Relaxed surfaces of GeSe (R3m)

Miller indices refer to the conventional cell with roughly a = 3.9 Å, c = 10.1 Å. A slab's termination, or an adsorbate's site, needn't be the most stable one. Unless it was free, the lattice is the bulk crystal's, which may come from another functional.

A (11-20) slab (16 Ge and 16 Se atoms), relaxed in r2SCAN+rVV10 with the first 12 atoms held:
32
Lattice="5.6916 0 0 -0.6235 8.2431 0 0 0 29.5511" pbc="T T F"
Ge 2.693 2.056 12.819
Se 5.305 2.362 12.819
Ge 2.382 6.178 12.819
Se 4.993 6.484 12.819
Se 2.615 0.301 14.776
Ge -0.308 4.117 14.776
Se 2.303 4.423 14.776
Ge -0.62 8.238 14.776
Ge 2.693 2.056 16.732
Se 5.305 2.362 16.732
Ge 2.382 6.178 16.732
Se 4.993 6.484 16.732
Se 2.27 4.484 7.058
Ge -0.248 4.487 7.199
Ge 2.613 2.594 8.843
Se 5.071 6.447 8.835
Se 5.157 2.567 8.862
Ge 2.533 6.229 8.885
Se 2.325 4.375 10.795
Ge 0.108 0.013 10.897
Se 2.583 0.325 10.935
Ge 5.339 4.218 10.851
Se 2.271 4.447 18.616
Ge 5.651 0.096 18.7
Ge -0.204 4.135 18.654
Se 2.637 0.253 18.756
Ge 2.844 2.108 20.666
Se 5.383 2.325 20.716
Ge 2.302 6.715 20.708
Se 4.845 6.689 20.689
Ge 0.064 0.366 22.352
Se 2.582 0.362 22.493
